Relaxed structures from a DFT study of Ru substituting for Al at the (101)[010] symmetric tilt grain boundary in θ-CuAl2

They can include metastable forms and reference structures, such as a clean host or a free molecule. Learned potentials proposed many of the starting structures, and made any amorphous part.

A bicrystal and its third vector (Al111Cu56Ru), relaxed in r2SCAN:
168
Lattice="9.0021 -3.8423 0.0001 6.0014 7.6847 0.0002 0.0004 0.0003 26.5461" pbc="T T T"
Cu 6.038 -1.509 0.002
Al 4.079 0.082 0.003
Al 10.077 0.081 0.003
Al 0.999 0.952 0.002
Al 7.003 0.953 0.002
Cu 3.037 2.333 0.002
Cu 9.038 2.338 0.002
Al 7.076 3.925 0.002
Al 13.077 3.923 0.003
Al 3.996 4.792 0.002
Al 9.997 4.8 0.002
Cu 6.032 6.175 0.002
Al 8.066 -1.403 1.564
Al 5.06 2.435 1.563
Al 11.061 2.433 1.566
Al 8.057 6.273 1.56
Cu 8.963 -3.804 1.953
Cu 5.966 0.04 1.953
Cu 11.962 0.038 1.958
Cu 8.967 3.88 1.956
Al 2.089 1.573 2.367
Al 8.092 1.574 2.366
Al 5.091 5.415 2.363
Al 11.098 5.416 2.362
Al 3.965 0.071 3.492
Al 9.962 0.073 3.499
Al 6.966 3.914 3.492
Al 12.966 3.914 3.497
Cu 8.994 -2.259 3.806
Cu 5.998 1.58 3.805
Cu 11.994 1.58 3.809
Cu 8.998 5.422 3.803
Al 6.965 -0.762 4.167
Al 3.958 3.074 4.171
Al 9.956 3.076 4.17
Al 6.954 6.918 4.164
Al 5.036 5.428 5.349
Al 2.03 1.581 5.355
Al 8.044 1.583 5.372
Al 11.041 5.431 5.359
Cu 2.996 -0.765 5.683
Cu 9.003 -0.756 5.701
Cu 6.009 3.084 5.685
Cu 11.994 3.087 5.689
Al 8.036 -3.094 6.031
Al 5.046 0.737 6.02
Al 11.032 0.751 6.041
Al 8.045 4.584 6.033
Al 6.972 -0.754 7.238
Al 3.965 3.099 7.196
Al 9.961 3.089 7.243
Al 6.963 6.945 7.208
Cu 3.016 0.752 7.548
Cu 8.999 0.745 7.597
Cu 6.009 4.598 7.555
Cu 12.003 4.594 7.565
Al 3.967 -1.6 7.895
Al 9.977 -1.591 7.915
Al 6.974 2.254 7.902
Al 12.974 2.258 7.878
Al 8.063 -3.081 9.082
Al 5.069 0.746 9.05
Al 11.056 0.774 9.107
Al 8.035 4.592 9.112
Cu 3.013 2.279 9.412
Cu 6.011 6.107 9.428
Cu 6.026 -1.599 9.451
Cu 9.006 2.232 9.482
Al 2.018 -0.065 9.728
Al 5.05 3.768 9.735
Al 11.016 3.771 9.774
Al 8.146 -0.173 9.851
Al 3.888 -1.584 10.896
Al 6.901 2.214 10.89
Al 12.919 2.288 10.885
Al 10.12 -1.606 11.185
Cu 6.045 -0.085 11.305
Cu 9.01 3.78 11.329
Cu 3.08 3.869 11.268
Cu 6.018 7.624 11.292
Al 3.933 1.263 11.518
Al 6.986 -2.454 11.68
Al 6.926 5.259 11.69
Al 9.902 1.335 11.764
Cu 8.972 -2.367 13.275
Al 5.101 -1.103 13.276
Al 1.928 -0.071 13.267
Al 7.901 -0.108 13.276
Cu 5.851 1.455 13.275
Cu 11.928 1.469 13.275
Ru 2.668 2.326 13.275
Al 7.859 2.948 13.275
Al 14.003 2.865 13.275
Al 10.898 3.708 13.271
Al 4.877 3.761 13.278
Cu 8.96 5.349 13.275
Al 9.902 1.336 14.786
Al 6.986 -2.456 14.869
Al 6.927 5.26 14.86
Al 3.933 1.261 15.032
Cu 6.046 -0.085 15.245
Cu 9.011 3.781 15.221
Cu 3.08 3.868 15.283
Cu 6.019 7.623 15.258
Al 10.12 -1.607 15.366
Al 3.888 -1.584 15.656
Al 6.902 2.214 15.66
Al 12.92 2.288 15.666
Al 8.147 -0.173 16.7
Al 2.019 -0.066 16.822
Al 5.05 3.768 16.815
Al 11.017 3.771 16.777
Cu 6.027 -1.6 17.099
Cu 9.006 2.232 17.069
Cu 3.014 2.279 17.138
Cu 6.012 6.107 17.122
Al 11.056 0.773 17.444
Al 8.036 4.592 17.438
Al 8.064 -3.081 17.468
Al 5.069 0.746 17.5
Al 9.978 -1.591 18.636
Al 6.975 2.254 18.649
Al 3.968 -1.6 18.656
Al 12.975 2.258 18.673
Cu 8.999 0.745 18.954
Cu 3.016 0.752 19.002
Cu 6.009 4.598 18.995
Cu 12.004 4.594 18.985
Al 6.972 -0.754 19.312
Al 9.962 3.089 19.307
Al 6.963 6.945 19.342
Al 3.966 3.099 19.354
Al 8.036 -3.093 20.519
Al 5.046 0.737 20.53
Al 11.032 0.751 20.509
Al 8.046 4.584 20.517
Cu 9.004 -0.756 20.849
Cu 2.997 -0.765 20.867
Cu 6.009 3.084 20.865
Cu 11.994 3.086 20.862
Al 2.031 1.581 21.195
Al 8.044 1.583 21.178
Al 5.036 5.428 21.201
Al 11.041 5.43 21.191
Al 6.965 -0.762 22.384
Al 3.959 3.074 22.38
Al 9.957 3.076 22.38
Al 6.954 6.918 22.386
Cu 8.994 -2.259 22.745
Cu 5.999 1.58 22.745
Cu 11.994 1.58 22.742
Cu 8.998 5.422 22.747
Al 3.965 0.071 23.058
Al 9.962 0.073 23.051
Al 6.966 3.915 23.059
Al 12.967 3.914 23.054
Al 2.09 1.573 24.182
Al 8.092 1.574 24.184
Al 5.091 5.416 24.187
Al 11.098 5.416 24.188
Cu 8.963 -3.803 24.598
Cu 5.966 0.041 24.597
Cu 11.962 0.038 24.593
Cu 8.967 3.88 24.595
Al 8.067 -1.403 24.987
Al 5.061 2.436 24.988
Al 11.062 2.434 24.984
Al 8.058 6.274 24.99

A bicrystal and its third vector (Al27Cu14Ru), relaxed in r2SCAN:
42
Lattice="3.0007 3.8423 0 -3.0007 3.8423 0 -0.0002 -0.0001 26.7071" pbc="T T T"
Al 1.096 3.936 0.001
Al -1.979 4.797 0.002
Cu 0.052 6.19 0.002
Al -0.925 2.447 1.572
Cu -0.023 0.053 1.963
Al -0.892 5.428 2.373
Al 0.975 3.928 3.512
Cu 0.011 1.596 3.823
Al -2.037 3.085 4.183
Al -0.947 5.445 5.389
Cu 0.005 3.093 5.715
Al 2.04 4.601 6.057
Al -2.031 3.103 7.26
Cu 0.007 4.597 7.6
Al 0.974 2.257 7.956
Al 2.059 4.608 9.153
Cu 0.025 6.1 9.477
Al -0.887 3.705 9.824
Al 1.053 2.229 11.21
Cu -2.956 3.828 11.311
Al 0.892 5.083 11.702
Cu -0.158 1.442 13.356
Al -1.189 3.765 13.354
Ru -0.502 6.226 13.355
Al 0.892 5.083 15.008
Cu -2.955 3.828 15.399
Al 1.054 2.228 15.501
Al -0.887 3.705 16.887
Cu 0.026 6.1 17.234
Al 2.059 4.608 17.558
Al 0.974 2.257 18.755
Cu 0.007 4.597 19.111
Al -2.031 3.103 19.45
Al 2.04 4.601 20.653
Cu 0.005 3.093 20.995
Al -0.947 5.445 21.322
Al -2.037 3.085 22.528
Cu 0.011 1.596 22.887
Al 0.975 3.928 23.199
Al -0.892 5.428 24.338
Cu -0.023 0.053 24.747
Al -0.925 2.447 25.138
